Relaxed structures from a DFT study of the aqueous cleavage of the Si-O bond of Si(OH)3-OSiH3 (a cluster model of SiO2) by acetic acid; 3 further explicit waters

They can include metastable forms and fragments. Learned potentials proposed many of the starting structures.

The reactants' complex (2 C, 16 H, 9 O and 2 Si atoms, singlet), relaxed in B3LYP-D4 in a continuum of water:
29
pbc="F F F"
O -1.878 -0.373 1.412
Si -1.415 -1.265 0.127
O 0.23 -1.194 0.105
O -2.03 -0.774 -1.297
O -1.966 -2.776 0.338
Si -2.199 -4.049 1.355
O 1.564 0.954 0.867
C 0.932 1.862 1.598
C 1.75 3.087 1.868
O -0.216 1.701 2.005
O -1.075 1.539 -2.251
O 1.536 -1.385 -2.189
O 1.673 1.364 -1.986
H -1.295 0.387 1.658
H 0.7 -1.359 -0.766
H -1.698 0.094 -1.657
H -2.923 -3.602 2.569
H -0.891 -4.629 1.746
H -3.002 -5.064 0.636
H 1 0.14 0.673
H 2.048 3.541 0.91
H 1.181 3.807 2.467
H 2.672 2.8 2.396
H -1.382 2.3 -1.735
H -0.093 1.55 -2.167
H 1.651 -0.411 -2.289
H 0.973 -1.654 -2.931
H 1.87 1.434 -1.032
H 2.284 1.972 -2.431

The products' complex (2 C, 16 H, 9 O and 2 Si atoms, singlet), relaxed in B3LYP-D4 in a continuum of water:
29
pbc="F F F"
O 1.609 0.981 2.382
Si 0.069 0.564 2.153
O -0.838 1.159 3.366
O -0.256 -1.018 2.082
O -0.03 -2.062 -0.348
Si -1.296 -2.558 -1.297
O -1.434 1.7 -1.195
C -1.485 1.304 -0.039
C -2.754 0.88 0.636
O -0.355 1.248 0.671
O 1.989 -0.72 -1.412
O 1.062 1.599 -2.386
O 3.474 0.145 0.713
H 2.324 0.685 1.742
H -0.651 2.045 3.708
H -0.178 -1.47 1.197
H -0.846 -3.567 -2.289
H -1.902 -1.412 -2.019
H -2.29 -3.158 -0.379
H 0.167 1.7 -1.982
H -3.601 0.981 -0.052
H -2.918 1.495 1.534
H -2.665 -0.166 0.967
H 2.467 -1.202 -2.104
H 0.737 -1.581 -0.776
H 0.912 1.619 -3.343
H 1.652 0.117 -1.841
H 2.998 -0.178 -0.093
H 4.037 0.87 0.402

An intermediate (2 C, 16 H, 9 O and 2 Si atoms, singlet), relaxed in B3LYP-D4 in a continuum of water:
29
pbc="F F F"
O 0.122 -2.31 -0.741
Si 0.023 -0.703 -0.319
O -0.541 -0.246 1.178
O 0.306 0.487 -1.471
O 1.69 -0.688 0.195
Si 2.792 -1.918 0.265
O -3.105 -0.148 0.673
C -2.948 -0.498 -0.515
C -4.12 -0.645 -1.45
O -1.791 -0.758 -1.032
O 0.532 1.673 2.735
O 1.715 2.78 -1.043
O 2.467 1.594 1.087
H -0.689 -2.691 -1.106
H 1.093 3.515 -0.92
H -1.531 -0.151 1.203
H 3.1 -2.465 -1.078
H 2.341 -3.014 1.156
H 4.029 -1.324 0.831
H -0.481 0.704 -1.993
H -5.066 -0.431 -0.938
H -4.136 -1.667 -1.858
H -3.992 0.044 -2.3
H 0.742 1.326 3.616
H 1.763 1.742 1.827
H 1.157 1.997 -1.285
H 0.084 0.929 2.249
H 2.229 0.66 0.735
H 2.219 2.207 0.3

An intermediate (2 C, 16 H, 9 O and 2 Si atoms, singlet), relaxed in B3LYP-D4 in a continuum of water:
29
pbc="F F F"
O -0.766 0.276 0.448
Si -0.11 -0.439 -0.895
O 0.237 -2.062 -0.899
O 0.408 0.527 -2.14
O 1.573 -0.231 -0.125
Si 2.634 -1.438 0.405
O -3.258 0.176 -0.392
C -2.944 -0.428 -1.429
C -3.961 -0.858 -2.448
O -1.712 -0.743 -1.726
O 2.002 2.273 2.917
O 0.304 0.16 2.952
O 2.237 2.138 0.267
H -1.749 0.368 0.381
H -0.428 0.204 3.585
H -0.459 -2.648 -1.227
H 3.139 -2.216 -0.743
H 1.975 -2.3 1.403
H 3.742 -0.683 1.033
H -0.264 0.703 -2.815
H -3.892 -1.947 -2.595
H -3.727 -0.383 -3.414
H -4.975 -0.583 -2.133
H 1.538 3.065 3.226
H 2.202 2.272 1.259
H -0.122 0.189 2.059
H 1.347 1.531 3.013
H 1.872 0.775 0.03
H 3.157 2.302 0.005
